Relaxed structures: In0.375Ga0.625As/Al0.6875Ga0.3125As0.625P0.375 on In0.125Ga0.875As(001)

Each layer is strained to the substrate's lattice, and an alloy is one quasirandom cell.

Bulk Al0.6875Ga0.3125As0.625P0.375, strained in its (001) plane (11 Al, 10 As, 5 Ga and 6 P atoms), relaxed in r2SCAN+rVV10:
32
Lattice="8.0681 0 0 0 8.0681 0 0 0 10.9269" pbc="T T T"
Al 3.987 4.035 0.744
Al 0.046 4.082 0.7
Al 0.046 8.019 0.699
Al 3.987 8.067 0.744
P 2.002 4.049 2.08
As 6.065 4.051 2.069
P 2 8.052 2.077
As 6.066 8.05 2.066
Al 1.968 2.014 3.371
Ga 6.103 2.015 3.437
Al 2.012 6.052 3.417
Al 6.053 6.053 3.486
P 0.012 6.051 4.749
P 4.019 6.052 4.75
P 0.014 2.016 4.753
As 4.022 2.017 4.756
Ga 0.005 4.037 6.063
Al 4.029 4.088 6.104
Ga 4.029 8.017 6.108
Ga 0.005 8.064 6.062
As 2.005 4.048 7.486
As 6.064 4.046 7.488
As 2.002 8.054 7.49
As 6.067 8.058 7.491
Al 2.013 2.019 8.856
Al 6.056 2.02 8.884
Al 1.965 6.049 8.9
Ga 6.104 6.051 8.917
As 0.015 2.016 10.274
As 4.019 2.017 10.268
P 0.016 6.051 10.272
As 4.021 6.051 10.267

A superlattice of the two layers (18 Al, 37 As, 21 Ga, 9 In and 11 P atoms), relaxed in r2SCAN:
96
Lattice="8.0681 0 0 0 8.0681 0 0 0 34.1635" pbc="T T T"
Ga 0.012 4.081 0.639
Ga 4.026 4.106 0.665
In 0.013 8.039 0.694
Ga 4.027 7.99 0.683
As 6.057 4.126 2.05
As 2.015 4.126 2.07
As 2.13 7.966 2.2
As 5.944 7.965 2.178
In 2.062 2.052 3.641
In 6.008 2.052 3.627
Ga 2.048 6.004 3.639
Ga 6.023 6.004 3.627
As 8.067 6.041 4.999
As 4.038 5.942 5.111
As 8.065 2.007 5.175
As 4.039 2.122 5.303
In -0.001 4.072 6.713
Ga 4.036 4.078 6.721
In -0.001 8.013 6.717
In 4.035 8.021 6.717
As 2.12 4.054 8.237
As 5.949 4.054 8.236
As 2.019 8.06 8.355
As 6.049 8.06 8.354
Ga 2.054 2.058 9.696
Ga 6.014 2.058 9.692
Ga 2.053 6.021 9.694
Ga 6.015 6.021 9.689
As 8.065 5.949 11.016
As 8.065 2.135 11.058
As 4.037 6.047 11.136
As 4.038 2.021 11.179
In 8.061 8.05 12.536
Ga 4.038 4.063 12.574
Ga 8.063 4.074 12.554
Ga 4.039 8.036 12.573
As 2.014 4.12 13.961
As 6.053 4.118 13.987
As 2.102 7.98 14.041
As 5.964 7.981 14.067
In 2.031 2.037 15.518
Ga 2.037 6.029 15.499
Ga 6.029 6.029 15.533
In 6.034 2.037 15.556
As 0.017 6.044 16.926
As 4.014 6.031 16.979
As 0.016 2.018 17.139
As 4.013 2.028 17.173
Al 0.049 4.081 18.43
Al 0.049 8.016 18.42
Al 3.981 8.027 18.448
Al 3.98 4.072 18.477
P 1.999 4.066 19.818
As 6.064 4.072 19.799
P 2.003 8.03 19.802
As 6.06 8.025 19.783
Al 1.973 2.01 21.089
Ga 6.096 2.011 21.148
Al 2.008 6.052 21.168
Al 6.055 6.052 21.234
P 0.012 2.014 22.473
As 4.021 2.014 22.487
P 4.018 6.05 22.497
P 0.011 6.051 22.499
Ga 0.004 0 23.803
Ga 0.004 4.031 23.805
Al 4.028 4.083 23.848
Ga 4.029 8.017 23.852
As 2.004 4.047 25.235
As 6.063 4.044 25.237
As 1.999 8.056 25.236
As 6.068 8.06 25.237
Al 2.01 2.016 26.607
Al 6.058 2.017 26.633
Al 1.963 6.052 26.652
Ga 6.108 6.054 26.669
As 0.014 2.014 28.029
As 4.019 2.008 28.012
P 0.017 6.054 28.036
As 4.021 6.06 28.021
Al 3.988 0.005 29.438
Al 3.987 4.03 29.403
Al 0.045 4.078 29.388
Al 0.046 8.025 29.397
P 2.019 4.041 30.748
As 6.047 4.043 30.74
P 2.002 8.063 30.781
As 6.066 8.061 30.776
Al 1.976 2.034 32.08
Al 2.029 6.036 32.089
Ga 6.097 2.034 32.152
Al 6.04 6.035 32.163
P 0.018 5.969 33.377
P 4.017 6.052 33.442
As 4.019 2.012 33.5
P 0.022 2.109 33.454
